Relaxed surfaces of AcGaIn (P63mc)

Miller indices refer to the conventional cell with roughly a = 4.7 Å, c = 8.8 Å. A slab's termination, or an adsorbate's site, needn't be the most stable one. Unless it was free, the lattice is the bulk crystal's, which may come from another functional.

A (10-13) slab (10 Ac, 10 Ga and 10 In atoms), relaxed in r2SCAN+rVV10 with the first 11 atoms held:
30
Lattice="4.5802 0 0 2.2901 15.2174 0 0 0 27.7704" pbc="T T F"
Ac 4.58 15.111 11.609
In 2.29 3.509 11.902
Ga 4.58 2.258 12.453
Ac 4.58 5.952 12.845
Ga 4.58 9.35 12.865
In 2.29 8.533 13.962
Ac 2.29 12.009 14.081
In 4.58 0.408 14.374
Ga 4.58 14.374 14.926
Ac 2.29 2.85 15.317
Ga 2.29 6.248 15.338
Ac 4.58 12.434 8.121
Ga 2.29 0.932 8.443
In 2.29 14.793 8.741
Ac 4.58 3.089 9.199
In 4.58 6.789 9.368
Ga 2.29 5.576 10.152
Ga 2.29 12.422 10.304
Ac 2.29 9.039 10.4
In 4.58 11.641 11.499
In 4.58 5.487 16.518
Ac 4.58 8.988 16.474
In 4.58 12.503 16.929
Ga 2.29 11.163 17.287
Ga 4.58 3.069 17.784
Ac 2.29 14.938 17.789
In 2.29 1.965 18.784
In 2.29 8.967 19.027
Ac 2.29 5.482 19.098
Ga 4.58 7.571 19.494
